Relaxed surfaces of Mo3N2 (Fddd)

Miller indices refer to the conventional cell with roughly a = 5.7 Å, b = 8.4 Å, c = 18.7 Å. A slab's termination, or an adsorbate's site, needn't be the most stable one. Unless it was free, the lattice is the bulk crystal's, which may come from another functional.

A (103) slab (60 Mo and 40 N atoms), relaxed in r2SCAN+rVV10:
100
Lattice="8.355 0 0 0 12.6454 0 0 0 23.3319" pbc="T T F"
N 3.121 6.171 6.834
N 1.057 12.493 6.834
N 7.314 6.205 7.121
N 5.218 12.528 7.121
N 5.219 3.871 7.203
N 7.313 10.194 7.203
N 1.041 3.83 7.28
N 3.136 10.153 7.28
Mo 1.119 6.046 7.533
Mo 5.134 6.065 7.523
Mo 3.059 12.368 7.533
Mo 7.399 12.387 7.523
Mo 1.067 1.773 7.59
Mo 5.2 1.852 7.592
Mo 3.143 4.133 7.61
Mo 7.295 4.138 7.612
Mo 3.111 8.096 7.59
Mo 7.333 8.174 7.592
Mo 1.034 10.456 7.61
Mo 5.238 10.461 7.612
Mo 3.133 1.605 9.389
Mo 7.31 1.631 9.362
Mo 1.044 7.928 9.389
Mo 5.223 7.954 9.362
N 3.131 3.762 9.543
Mo 7.301 6.091 9.503
N 1.047 10.085 9.543
Mo 5.232 12.413 9.503
N 1.042 1.922 9.617
N 5.223 1.927 9.614
N 7.31 3.842 9.589
Mo 1.042 4.183 9.567
Mo 5.224 4.176 9.552
Mo 3.139 6.086 9.641
N 3.135 8.245 9.617
N 7.31 8.25 9.614
N 5.222 10.164 9.589
Mo 3.135 10.505 9.567
Mo 7.309 10.498 9.552
Mo 1.038 12.408 9.641
Mo 1.029 5.99 11.48
Mo 5.236 5.976 11.482
Mo 3.149 12.313 11.48
Mo 7.297 12.298 11.482
N 7.307 1.863 11.601
Mo 3.134 4.109 11.595
N 7.311 6.166 11.644
N 5.225 8.185 11.601
Mo 1.044 10.432 11.595
N 5.222 12.488 11.644
N 3.133 1.936 11.687
Mo 7.311 3.992 11.737
N 3.13 6.239 11.731
N 1.044 8.259 11.687
Mo 5.221 10.315 11.737
N 1.048 12.562 11.731
Mo 1.058 2.126 11.849
Mo 3.119 8.449 11.849
Mo 5.206 2.112 11.851
Mo 7.326 8.435 11.851
Mo 7.317 2.016 13.691
N 3.133 4.26 13.743
N 1.045 6.175 13.718
N 5.22 6.18 13.715
Mo 5.216 8.339 13.691
N 1.045 10.583 13.743
N 3.132 12.497 13.718
N 7.313 12.502 13.715
Mo 3.123 2.011 13.829
Mo 1.046 3.926 13.78
Mo 5.22 3.919 13.764
N 7.309 4.339 13.788
Mo 1.054 8.334 13.829
Mo 3.131 10.249 13.78
Mo 7.313 10.242 13.764
N 5.224 10.662 13.788
Mo 5.222 0.174 13.943
Mo 7.311 6.497 13.943
Mo 1.046 0.148 13.969
Mo 3.132 6.471 13.969
Mo 7.288 0.006 15.742
Mo 3.117 3.964 15.72
Mo 7.321 3.969 15.722
Mo 1.022 6.25 15.74
Mo 5.244 6.329 15.742
Mo 1.06 10.287 15.72
Mo 5.212 10.292 15.722
Mo 3.155 12.573 15.74
Mo 0.956 2.037 15.808
Mo 5.296 2.056 15.799
Mo 3.221 8.36 15.808
Mo 7.236 8.379 15.799
N 1.042 4.231 16.129
N 5.219 4.272 16.052
N 3.136 10.553 16.129
N 7.314 10.595 16.052
N 3.137 1.897 16.211
N 1.041 8.219 16.211
N 7.298 1.931 16.498
N 5.234 8.254 16.498

A (011) slab (36 Mo and 24 N atoms), relaxed in r2SCAN+rVV10:
60
Lattice="5.7476 0 0 0 10.1503 0 0 0 24.9728" pbc="T T F"
N 3.571 2.294 7.317
N 5.051 7.369 7.317
Mo 2.216 0.837 7.735
Mo 4.942 0.857 7.727
N 0.719 2.198 7.746
Mo 0.658 5.912 7.735
Mo 3.68 5.932 7.727
N 2.155 7.273 7.746
Mo 2.236 3.297 8.689
Mo 4.94 3.292 8.663
Mo 0.638 8.372 8.689
Mo 3.681 8.367 8.663
N 0.711 4.671 9.275
N 3.599 4.776 9.328
N 2.162 9.746 9.275
N 5.023 9.851 9.328
Mo 0.728 1.205 9.938
Mo 2.146 6.281 9.938
Mo 3.58 1.176 10.075
Mo 5.041 6.251 10.075
Mo 3.61 3.649 11.124
Mo 0.691 3.668 11.109
Mo 2.183 8.743 11.109
Mo 5.011 8.724 11.124
N 0.719 0.082 11.757
N 2.155 5.157 11.757
N 3.589 0.154 11.855
N 5.032 5.229 11.855
Mo 2.021 1.595 12.486
Mo 5.156 1.595 12.486
Mo 0.853 6.67 12.486
Mo 3.466 6.67 12.486
N 3.589 3.036 13.117
N 5.032 8.111 13.117
N 0.719 3.108 13.216
N 2.155 8.183 13.216
Mo 5.011 4.617 13.849
Mo 3.61 9.692 13.849
Mo 2.183 4.597 13.864
Mo 0.691 9.673 13.864
Mo 3.58 2.015 14.898
Mo 5.041 7.09 14.898
Mo 0.728 1.985 15.035
Mo 2.146 7.06 15.035
N 5.023 3.489 15.645
N 3.599 8.564 15.645
N 2.162 3.594 15.698
N 0.711 8.669 15.698
Mo 0.638 4.968 16.284
Mo 3.681 4.973 16.31
Mo 2.236 10.043 16.284
Mo 4.94 10.049 16.31
N 0.719 0.992 17.227
Mo 4.942 2.333 17.245
Mo 2.216 2.353 17.238
N 2.155 6.067 17.227
Mo 0.658 7.429 17.238
Mo 3.68 7.409 17.245
N 3.571 0.896 17.656
N 5.051 5.972 17.656

A (001) slab (24 Mo and 16 N atoms), relaxed in r2SCAN+rVV10:
40
Lattice="5.0705 0 0 -1.813 4.7353 0 0 0 31.8175" pbc="T T F"
N -0.453 1.184 7.491
N 1.175 3.551 7.489
Mo 1.269 0.003 7.695
Mo 2.895 2.365 7.695
Mo 3.797 0.003 8.993
Mo 0.367 2.365 8.993
Mo 2.906 2.381 10.238
Mo -0.555 4.722 10.238
N -0.453 1.184 10.65
N 1.175 3.551 10.652
N 2.082 1.184 11.922
N -1.36 3.551 12.026
Mo 0.343 2.382 12.286
Mo 2.008 4.721 12.286
Mo 1.329 0.098 13.591
Mo 2.835 2.27 13.591
Mo 0.351 2.392 14.9
Mo 2 4.711 14.9
N -1.36 3.551 15.182
N 2.082 1.184 15.277
N -0.453 1.184 16.541
N 1.175 3.551 16.636
Mo 2.886 2.392 16.918
Mo -0.536 4.711 16.918
Mo 3.865 0.098 18.226
Mo 0.299 2.27 18.226
Mo 2.878 2.382 19.531
Mo -0.527 4.721 19.531
N 1.175 3.551 19.791
N -0.453 1.184 19.896
N 2.082 1.184 21.168
N -1.36 3.551 21.166
Mo 0.37 2.381 21.58
Mo 1.981 4.722 21.58
Mo 1.261 0.003 22.824
Mo 2.903 2.365 22.824
Mo 3.804 0.003 24.122
Mo 0.36 2.365 24.122
N 2.082 1.184 24.326
N -1.36 3.551 24.328

A (010) slab (36 Mo and 24 N atoms), relaxed in r2SCAN+rVV10:
60
Lattice="5.7476 0 0 -2.8738 9.2508 0 0 0 25.0721" pbc="T T F"
N 2.142 0.588 7.181
N 5.017 0.86 7.155
N -0.706 3.765 7.155
N 2.169 4.037 7.181
Mo 0.863 2.31 7.359
Mo 3.448 2.315 7.359
Mo 3.757 5.573 7.406
Mo -2.32 8.303 7.406
Mo 0.685 5.567 7.463
Mo 0.752 8.309 7.463
Mo 5.014 0.992 9.26
Mo -0.703 3.633 9.26
Mo 2.175 0.974 9.353
Mo 2.136 3.652 9.353
N 3.591 5.261 9.385
N 0.74 5.392 9.42
N 0.697 8.485 9.42
N -2.154 8.615 9.385
Mo 2.283 6.925 9.498
Mo -0.846 6.951 9.498
N 5.027 0.64 11.473
N 2.16 0.751 11.457
Mo 0.592 2.316 11.468
Mo 3.719 2.309 11.468
N 2.151 3.875 11.457
N -0.717 3.985 11.473
Mo 0.726 5.625 11.504
Mo 0.71 8.251 11.504
Mo 3.586 5.617 11.569
Mo -2.149 8.259 11.569
Mo 2.149 0.992 13.503
Mo 2.162 3.634 13.503
Mo 5.037 0.999 13.568
Mo -0.726 3.626 13.568
N 0.717 5.265 13.599
N 3.597 5.376 13.615
Mo -0.592 6.935 13.604
Mo 2.028 6.941 13.604
N -2.16 8.5 13.615
N 0.72 8.611 13.599
Mo 0.846 2.3 15.574
Mo 3.465 2.326 15.574
N 2.154 0.635 15.687
N 5.05 0.766 15.652
N -0.74 3.859 15.652
N 2.156 3.99 15.687
Mo 3.612 5.599 15.719
Mo -2.175 8.277 15.719
Mo 0.703 5.618 15.812
Mo 0.734 8.259 15.812
Mo 4.995 0.942 17.609
Mo -0.685 3.683 17.609
Mo 2.32 0.948 17.666
Mo 1.991 3.678 17.666
Mo -0.863 6.94 17.713
Mo 2.299 6.936 17.713
N 3.579 5.213 17.891
N 0.706 5.486 17.917
N 0.731 8.391 17.917
N -2.142 8.663 17.891

A (113) slab (36 Mo and 24 N atoms), relaxed in r2SCAN+rVV10:
60
Lattice="5.0705 0 0 0.1843 11.6632 0 0 0 25.2363" pbc="T T F"
N 1.777 5.442 7.264
N 0.329 9.053 7.347
Mo 2.492 3.659 7.654
Mo 1.079 7.237 7.675
Mo 4.57 10.862 7.672
N 1.016 2.407 8.062
N 2.731 10.421 8.091
Mo 1.817 0.578 8.525
Mo 3.657 8.517 8.479
Mo 0.231 4.57 8.551
Mo 4.508 1.589 9.107
N 3.665 3.608 9.286
Mo 2.738 5.675 9.286
N 1.957 7.647 9.424
Mo 1.132 9.651 9.389
Mo 0.22 6.64 10.106
Mo 1.827 3.063 10.208
Mo 3.648 10.719 10.201
N 2.71 1.072 10.289
N 4.519 8.743 10.321
Mo 0.982 0.072 11.079
N 0.163 2.089 11.097
N 3.615 6.101 11.22
Mo 4.511 4.105 11.308
Mo 2.817 8.228 11.409
Mo 1.912 5.138 11.971
N 1.082 7.162 12.068
N 4.521 11.177 12.124
Mo 0.357 9.177 12.238
Mo 3.509 1.641 12.261
Mo 0.903 2.742 12.998
Mo 2.822 10.277 12.975
N 1.81 0.742 13.112
N 0.178 4.756 13.169
Mo 4.419 6.781 13.265
Mo 3.513 3.691 13.827
Mo 1.82 7.813 13.929
N 2.716 5.818 14.016
N 1.097 9.829 14.139
Mo 0.094 0.183 14.158
N 1.811 3.176 14.915
N 3.621 10.847 14.948
Mo 2.682 1.2 15.035
Mo 4.504 8.856 15.028
Mo 1.04 5.279 15.131
Mo 0.129 2.268 15.847
N 4.374 4.272 15.813
Mo 3.593 6.244 15.95
N 2.666 8.311 15.95
Mo 1.822 10.33 16.129
Mo 1.029 7.349 16.685
Mo 4.513 11.341 16.712
Mo 2.674 3.402 16.757
N 3.6 1.498 17.146
N 0.244 9.512 17.174
Mo 1.761 1.057 17.564
Mo 0.181 4.682 17.562
Mo 3.838 8.26 17.583
N 0.931 2.866 17.889
N 4.554 6.476 17.972

A (133) slab (60 Mo and 40 N atoms), relaxed in r2SCAN+rVV10:
100
Lattice="9.5802 0 0 1.8216 9.9855 0 0 0 25.7578" pbc="T T F"
N 2.521 1.688 7.25
N 9.71 4.929 7.364
Mo 1.387 3.297 7.551
Mo 3.926 0.23 7.685
Mo 8.53 6.63 7.747
N 4.638 6.501 7.78
N 5.548 1.286 7.923
N 2.208 9.631 7.884
Mo 8.721 1.194 8.118
Mo 5.89 5.078 8.103
Mo 3.395 8.019 8.132
Mo 8.131 9.34 8.546
Mo 3.939 2.664 8.642
N 2.72 4.378 8.571
Mo 1.305 6.015 8.722
Mo 8.773 3.701 8.852
N 7.616 5.425 9.034
Mo 1.674 0.939 9.058
Mo 6.062 7.53 9.097
N 4.772 9.159 9.098
Mo 10.729 8.586 9.419
Mo 6.411 2.146 9.622
N 7.791 0.493 9.665
N 5.321 3.893 9.651
Mo 3.95 5.704 9.744
Mo 1.697 3.443 10.183
Mo 8.602 6.978 10.259
N 7.418 8.695 10.328
Mo 4.29 0.445 10.356
N 10.076 5.307 10.353
N 7.8 3.368 10.801
Mo 3.894 8.203 10.785
N 2.555 9.894 10.774
Mo 9.191 1.695 10.932
Mo 6.511 5.22 10.914
Mo 4.315 2.94 11.353
N 3.026 4.695 11.376
N 9.994 8.162 11.392
Mo 6.886 0.028 11.469
Mo 1.81 6.454 11.567
Mo 1.971 1.239 11.949
Mo 6.432 7.66 11.907
N 5.197 9.546 11.983
N 0.807 3.019 12.072
Mo 9.085 4.795 12.069
Mo 6.895 2.469 12.442
Mo 4.206 6.018 12.512
N 5.609 4.308 12.578
N 3.043 7.799 12.677
Mo 11.266 9.526 12.657
Mo 9.131 7.22 13.101
N 7.774 8.948 13.081
Mo 4.789 0.743 13.246
N 3.386 2.453 13.18
Mo 2.099 4.292 13.316
Mo 9.49 1.966 13.688
N 8.188 3.742 13.685
Mo 7.024 5.522 13.809
N 5.62 7.2 13.775
Mo 4.385 9.086 13.851
Mo 7.185 0.307 14.191
Mo 2.109 6.733 14.288
N 5.969 2.066 14.382
Mo 4.68 3.821 14.405
N 10.403 8.584 14.366
Mo 2.484 1.541 14.843
Mo 9.384 5.066 14.826
N 1.195 3.393 14.957
N 8.261 6.852 14.984
Mo 6.923 8.543 14.973
N 8.499 1.454 15.405
Mo 4.705 6.315 15.402
N 3.398 8.052 15.43
Mo 2.215 9.769 15.498
Mo 7.297 3.318 15.575
Mo 5.045 1.057 16.013
N 3.674 2.868 16.106
Mo 2.584 4.615 16.135
N 1.204 6.267 16.093
Mo 9.667 8.16 16.339
N 1.379 1.336 16.724
Mo 7.321 5.822 16.7
N 6.045 7.587 16.66
Mo 4.755 9.216 16.66
Mo 9.802 3.059 16.906
Mo 7.69 0.746 17.036
Mo 5.055 4.096 17.115
N 6.275 2.383 17.187
Mo 2.685 7.407 17.212
Mo 9.854 5.567 17.64
Mo 7.421 8.727 17.626
Mo 3.105 1.683 17.655
N 3.447 5.474 17.834
N 8.609 7.115 17.874
Mo 0.465 0.131 18.011
N 4.357 0.26 17.978
Mo 5.069 6.531 18.073
Mo 7.608 3.464 18.207
N 8.865 1.832 18.394
N 6.474 5.073 18.507

A (112) slab (60 Mo and 40 N atoms), relaxed in r2SCAN+rVV10:
100
Lattice="5.0705 0 0 -1.4445 20.7846 0 0 0 24.2407" pbc="T T F"
N 2.001 1.3 7.53
Mo 1.105 3.137 7.5
N 2.925 6.484 7.538
Mo 2.042 8.297 7.484
N 3.826 11.677 7.523
Mo 2.97 13.471 7.48
N -0.356 16.894 7.52
Mo -1.232 18.711 7.504
N 4.453 2.671 8.111
Mo 3.652 4.693 8.085
N 0.305 7.832 8.104
Mo -0.485 9.85 8.08
N 1.221 13.031 8.106
Mo 0.407 15.059 8.061
N 2.107 18.258 8.119
Mo 1.296 20.291 8.067
Mo 0.239 0.501 8.407
Mo 1.159 5.685 8.412
Mo 2.075 10.892 8.398
Mo 2.965 16.113 8.389
Mo 2.816 2.262 9.328
Mo 0.46 17.857 9.326
Mo 3.716 7.457 9.359
Mo -0.454 12.665 9.357
N 3.619 0.281 9.71
N 4.552 5.487 9.716
N 0.391 10.708 9.733
N 1.27 15.898 9.732
Mo 2.013 13.937 9.936
Mo 1.111 8.729 9.959
Mo 0.284 3.448 10.073
Mo 2.997 19.035 10.074
N 1.046 1.441 10.288
N 3.762 17.026 10.283
N 1.999 6.718 10.363
N 2.909 11.925 10.36
Mo 2.797 4.683 10.606
Mo 3.694 9.865 10.598
Mo -0.477 15.044 10.604
Mo 0.442 20.256 10.611
Mo 4.424 1.25 11.535
Mo 0.317 6.46 11.527
Mo 1.237 11.653 11.536
Mo 2.079 16.832 11.554
N 1.062 4.406 11.797
N 1.992 9.538 11.772
N 2.892 14.725 11.768
N -1.298 19.997 11.806
Mo 1.833 2.433 12.034
Mo -0.529 18.026 12.026
Mo 2.869 7.563 12.207
Mo 3.787 12.755 12.215
N 3.64 5.59 12.444
N -0.515 10.783 12.434
N 2.71 0.458 12.469
N 0.365 16.056 12.472
Mo 4.385 3.536 12.713
Mo 0.278 8.746 12.705
Mo 1.179 13.949 12.687
Mo 2.021 19.128 12.704
Mo 1.008 0.132 13.643
Mo 1.904 5.313 13.635
Mo 2.815 10.524 13.63
Mo 3.735 15.737 13.637
N 2.703 3.279 13.878
N 0.348 18.856 13.88
N 3.656 8.555 13.952
N -0.505 13.755 13.958
Mo 4.418 6.549 14.167
Mo 0.261 11.746 14.167
Mo 3.591 1.268 14.282
Mo 1.245 16.844 14.304
N 0.15 4.51 14.525
N 1.083 9.715 14.531
N 1.987 14.883 14.509
N 2.867 20.073 14.508
Mo 0.986 2.54 14.882
Mo 1.886 7.734 14.913
Mo 2.797 12.923 14.915
Mo 3.712 18.116 14.883
Mo 3.543 4.311 15.828
Mo -0.608 9.495 15.834
Mo 1.182 19.889 15.843
Mo 0.293 14.668 15.852
N 4.397 2.165 16.136
N 0.249 7.326 16.13
N 1.15 12.523 16.121
N 2.036 17.75 16.135
Mo 0.117 0.146 16.161
Mo 1.049 5.303 16.156
Mo 1.962 10.49 16.174
Mo 2.85 15.722 16.18
N 1.777 3.512 16.702
Mo 3.597 6.859 16.741
N 2.701 8.696 16.71
Mo -0.581 12.069 16.737
N 3.614 13.887 16.72
N -0.569 19.104 16.717
Mo 2.66 1.699 16.757
Mo 0.287 17.31 16.761

A (102) slab (60 Mo and 40 N atoms), relaxed in r2SCAN+rVV10:
100
Lattice="8.355 0 0 4.1775 10.8909 0 0 0 26.5822" pbc="T T F"
N 7.494 0.98 6.791
Mo 7.227 2.847 7.333
N 3.135 1.172 7.464
Mo 1.086 1.226 7.684
Mo 5.205 1.239 7.692
N 5.24 9.773 7.85
N 9.423 9.889 7.901
Mo 11.49 10.25 8.034
Mo 7.353 10.103 8.147
Mo 9.395 7.815 8.576
Mo 5.244 7.915 8.557
N 9.396 5.695 8.674
N 5.208 5.76 8.692
Mo 3.154 5.878 8.896
Mo 7.279 5.915 8.867
Mo 9.41 3.419 8.99
Mo 5.189 3.472 9.014
N 3.114 3.693 9.117
N 7.309 3.721 9.175
Mo 3.141 1.617 9.598
Mo 7.267 1.632 9.657
Mo 5.213 10.611 9.995
Mo 9.401 10.623 10.016
N 7.293 10.109 10.107
N 11.484 10.275 10.054
Mo 3.13 8.082 10.337
Mo 7.307 8.038 10.374
N 5.209 8.439 10.485
N 9.402 8.481 10.511
Mo 9.407 6.326 10.731
Mo 5.211 6.23 10.919
N 5.228 4.125 11.164
N 9.394 4.217 11.262
Mo 3.104 4.415 11.275
Mo 7.334 4.439 11.33
Mo 1.029 2.008 11.462
Mo 5.226 1.989 11.507
N 7.31 2.225 11.694
N 3.129 2.264 11.687
Mo 3.128 0.16 11.963
Mo 7.318 0.041 12.15
N 11.483 8.79 12.433
N 7.309 8.884 12.51
Mo 5.24 9.11 12.617
Mo 9.376 9.103 12.63
Mo 3.11 6.606 12.747
Mo 7.326 6.613 12.756
N 9.397 6.846 12.919
N 5.218 6.936 12.967
Mo 5.211 4.82 13.184
Mo 9.388 4.691 13.398
N 1.04 2.575 13.615
N 5.22 2.665 13.663
Mo 3.148 2.899 13.826
Mo 7.287 2.905 13.835
Mo 1.062 0.401 13.965
Mo 5.198 0.408 13.952
N 3.131 0.628 14.072
N 7.305 0.722 14.149
Mo 11.495 9.471 14.432
Mo 7.305 9.352 14.619
N 7.307 7.247 14.895
N 3.132 7.287 14.888
Mo 5.206 7.503 15.121
Mo 9.403 7.522 15.076
Mo 3.157 5.073 15.252
Mo 7.282 5.096 15.307
N 5.216 5.294 15.32
N 9.405 5.387 15.419
Mo 9.388 3.281 15.663
Mo 5.229 3.186 15.851
N 5.225 1.031 16.072
N 1.031 1.072 16.098
Mo 7.308 1.43 16.246
Mo 3.129 1.474 16.208
N 11.484 10.127 16.528
N 7.293 10.294 16.476
Mo 5.213 9.792 16.587
Mo 9.401 9.78 16.566
Mo 3.089 7.879 16.925
Mo 7.319 7.895 16.984
N 3.132 5.791 17.407
N 7.291 5.818 17.466
Mo 9.366 6.04 17.568
Mo 5.233 6.093 17.592
Mo 3.101 3.596 17.715
Mo 7.331 3.633 17.686
N 5.219 3.816 17.908
N 9.386 3.751 17.89
Mo 1.066 1.597 18.025
Mo 5.217 1.697 18.006
Mo 7.353 10.3 18.435
Mo 11.49 10.153 18.548
N 9.423 10.513 18.682
N 5.24 10.629 18.732
Mo 5.263 8.286 18.898
Mo 9.382 8.273 18.89
N 7.313 8.34 19.118
Mo 3.05 6.665 19.25
N 3.317 8.532 19.791

A (131) slab (60 Mo and 40 N atoms), relaxed in r2SCAN+rVV10 with the first 37 atoms held:
100
Lattice="9.6869 0 0 2.5577 9.2324 0 0 0 26.9339" pbc="T T F"
Mo 2.811 2.385 11.322
N 8.018 2.306 11.389
Mo 6.017 6.467 11.593
N 10.598 6.562 11.572
Mo 6.022 1.629 11.733
Mo 8.514 5.798 11.933
N 3.932 5.725 11.997
N 4.049 0.722 12.193
Mo 9.155 0.649 12.257
Mo 1.96 4.818 12.457
N 9.628 9.117 12.618
Mo 4.523 9.212 12.597
N 9.651 4.141 12.801
Mo 5.171 4.062 12.868
Mo 7.656 8.21 13.078
Mo 7.654 3.352 13.228
N 3.174 3.251 13.252
Mo 10.867 7.433 13.445
N 5.66 7.533 13.422
Mo 1.178 2.574 13.596
Mo 3.663 6.722 13.806
N 8.87 6.644 13.873
Mo 4.311 1.572 14.077
N 8.893 1.667 14.056
Mo 6.874 5.966 14.217
Mo 6.809 0.903 14.416
N 2.227 0.83 14.48
Mo 10.007 4.987 14.741
N 4.902 5.06 14.677
Mo 2.813 9.156 14.941
N 7.923 4.223 15.101
Mo 2.818 4.317 15.08
N 10.504 8.478 15.284
Mo 6.024 8.4 15.351
Mo 5.951 3.316 15.561
N 4.027 7.589 15.736
Mo 8.507 7.689 15.712
N 7.841 0.335 7.511
Mo 9.852 0.892 7.477
N 10.631 4.755 7.719
Mo 2.87 5.447 7.784
Mo 3.124 0.332 7.883
N 6.769 7.872 7.926
N 4.03 3.78 8.059
Mo 5.978 4.369 8.105
Mo 8.587 8.997 8.152
Mo 8.956 3.973 8.436
Mo 11.489 8.074 8.556
Mo 2.079 3.155 8.664
Mo 4.834 7.353 8.831
N 9.612 7.21 8.902
N 9.883 2.138 8.985
Mo 5.08 2.134 9.084
Mo 7.683 6.628 9.245
Mo 7.731 1.598 9.253
N 3.019 1.408 9.503
N 5.84 5.592 9.639
Mo 10.818 5.559 9.756
Mo 1.125 0.404 9.988
Mo 3.756 4.869 10.095
N 8.714 4.847 10.152
N 11.345 9.057 10.329
Mo 6.779 8.996 10.385
Mo 6.805 3.849 10.619
Mo 9.336 8.282 10.703
N 4.856 8.097 10.774
Mo 9.969 3.12 10.909
N 4.803 3.177 10.943
Mo 2.873 7.457 11.144
N 3.952 2.647 15.934
Mo 9.139 2.511 15.963
Mo 2.031 6.922 16.039
N 7.167 1.731 16.344
Mo 1.977 1.785 16.312
N 9.83 5.971 16.528
Mo 5.099 5.908 16.595
Mo 5.162 1.087 16.651
Mo 7.717 5.243 16.919
N 2.979 5.189 16.95
N 3.213 0.137 17.146
Mo 8.252 0.016 17.362
Mo 10.785 4.128 17.384
Mo 3.669 8.59 17.666
N 8.871 3.661 17.791
N 8.706 8.701 17.757
Mo 4.331 3.402 18.011
Mo 6.854 7.644 17.986
Mo 7.019 2.773 18.082
Mo 9.538 6.833 18.227
N 2.258 2.806 18.312
Mo 9.946 1.814 18.523
N 4.944 7.079 18.501
Mo 3.03 6.173 18.62
Mo 3.155 1.081 18.839
N 8.043 1.227 19.017
Mo 5.949 5.389 19.014
N 7.886 6.058 18.992
Mo 5.824 0.851 19.196
N 1.395 0.388 19.383
N 4.09 4.709 19.477

A (111) slab (36 Mo and 24 N atoms), relaxed in r2SCAN+rVV10:
60
Lattice="5.0705 0 0 -1.6288 9.549 0 0 0 27.9799" pbc="T T F"
N 0.334 0.001 7.454
Mo -0.436 4.845 7.567
Mo 1.991 6.431 7.931
N 0.369 3.098 8.037
Mo -0.418 7.702 8.047
N 2.914 4.529 8.338
Mo 2.207 9.533 8.426
Mo 1.16 1.345 8.878
Mo 3.71 2.579 9.113
N 2.815 7.713 9.227
Mo 1.168 4.484 9.582
N 0.325 8.972 9.604
Mo 3.685 5.861 9.926
Mo 1.147 7.105 10.345
N 2.002 2.692 10.422
N -0.551 4.005 10.734
Mo -1.401 9.05 10.759
Mo 2.7 0.78 11.028
Mo 0.234 2.024 11.399
N -0.581 7.098 11.527
N 1.973 8.504 11.901
Mo 2.839 3.986 11.967
Mo 0.33 5.226 12.351
Mo 2.808 6.515 12.594
N 3.623 1.999 12.655
N 1.073 3.335 12.992
Mo 0.28 8.494 13.09
Mo 4.504 0.168 13.499
Mo 1.927 1.458 13.731
N 1.078 6.582 13.831
N 3.624 7.819 14.149
Mo 4.404 3.394 14.249
Mo 1.826 4.684 14.481
Mo -0.648 5.908 14.89
N 0.187 1.518 14.988
N 2.708 2.854 15.325
Mo 1.894 7.886 15.386
Mo -0.699 9.175 15.629
Mo 3.492 0.866 16.013
N 2.729 5.898 16.079
N 0.212 7.304 16.453
Mo 1.026 2.829 16.581
Mo 3.63 4.072 16.952
N 1.811 0.847 17.246
Mo 1.032 5.351 17.221
N 4.329 2.16 17.558
Mo 3.555 7.297 17.635
Mo 1.017 8.541 18.053
Mo 0.092 0.368 18.398
N -0.693 5.43 18.375
N 1.887 6.688 18.753
Mo 2.621 2.274 18.867
Mo 0.1 3.508 19.102
N 3.416 0.324 19.642
Mo 2.495 4.869 19.554
N 0.891 1.754 19.943
Mo 0.05 6.7 19.933
Mo 2.711 7.971 20.049
Mo 1.696 0.007 20.413
N 0.926 4.851 20.525

A (131) slab (60 Mo and 40 N atoms), relaxed in r2SCAN+rVV10:
100
Lattice="9.6869 0 0 2.5577 9.2324 0 0 0 26.8018" pbc="T T F"
N 5.72 1.714 7.365
Mo 1.338 1.19 7.548
N 8.76 0.862 7.757
N 1.788 5.31 7.758
Mo 3.664 6.003 7.775
Mo 3.981 1.003 7.914
Mo 6.852 0.263 8.228
N 4.836 4.404 8.162
Mo 6.804 4.994 8.174
N 7.406 8.454 8.311
Mo 9.835 4.521 8.521
Mo 2.695 8.55 8.65
Mo 2.903 3.711 8.744
N 1.035 2.658 8.925
Mo 5.4 7.968 8.855
N 10.505 7.691 8.985
Mo 6.01 2.741 9.07
Mo 8.573 2.129 9.339
Mo 8.573 7.213 9.327
N 3.91 2 9.587
N 6.666 6.148 9.729
Mo 1.967 6.106 9.835
Mo 1.952 1.016 10.098
Mo 4.586 5.45 10.123
N 9.541 5.408 10.216
Mo 5.121 0.325 10.419
N 9.654 0.386 10.413
Mo 7.644 4.436 10.7
N 5.736 8.682 10.821
Mo 10.225 8.831 10.776
Mo 1.115 3.694 10.955
N 5.652 3.754 11.01
Mo 3.75 8.032 11.231
N 8.869 2.863 11.394
Mo 3.64 2.95 11.413
Mo 6.876 7.029 11.63
N 11.462 7.128 11.656
Mo 6.889 2.188 11.771
N 4.781 6.282 12.045
Mo 9.373 6.36 12.007
N 4.925 1.284 12.237
Mo 9.999 1.202 12.345
Mo 2.818 5.381 12.547
N 7.899 0.447 12.685
Mo 2.824 0.537 12.696
N 10.521 4.676 12.839
Mo 6.022 4.62 12.944
Mo 8.505 8.777 13.143
N 4.028 3.815 13.325
Mo 8.517 3.896 13.297
Mo 11.709 8.003 13.505
N 6.512 8.083 13.476
Mo 2.035 3.122 13.658
Mo 4.517 7.279 13.857
N 9.706 7.222 13.962
Mo 5.157 2.129 14.106
N 9.769 2.219 14.117
Mo 7.721 6.518 14.254
Mo 7.669 1.465 14.456
N 3.057 1.382 14.565
Mo 10.853 5.539 14.794
N 5.759 5.616 14.757
Mo 1.093 0.479 15.031
N 8.764 4.771 15.146
Mo 3.663 4.87 15.171
Mo 6.899 8.949 15.389
N 11.357 9.036 15.408
Mo 6.789 3.867 15.571
N 4.887 8.145 15.792
Mo 9.425 8.205 15.847
Mo 10.001 3.068 16.026
N 4.804 3.216 15.98
Mo 2.896 7.463 16.102
Mo 2.861 2.341 16.383
N 8.014 2.28 16.389
N 10.686 6.49 16.586
Mo 6.03 1.65 16.704
Mo 5.954 6.449 16.679
Mo 8.572 5.793 16.967
N 3.874 5.75 17.073
N 4.071 0.666 17.215
Mo 9.095 0.538 17.462
Mo 1.966 4.686 17.475
Mo 4.529 9.157 17.732
N 9.722 4.208 17.817
N 6.946 0.008 17.877
Mo 5.139 3.931 17.946
Mo 7.637 8.188 18.058
Mo 7.845 3.349 18.152
Mo 10.392 7.378 18.281
N 3.133 3.444 18.49
Mo 1.13 2.403 18.573
Mo 3.735 6.904 18.628
N 5.703 7.495 18.64
Mo 4 1.664 18.887
N 8.909 1.804 19.045
Mo 6.875 5.896 19.027
N 8.752 6.589 19.043
Mo 6.644 1.477 19.254
N 2.261 0.952 19.437
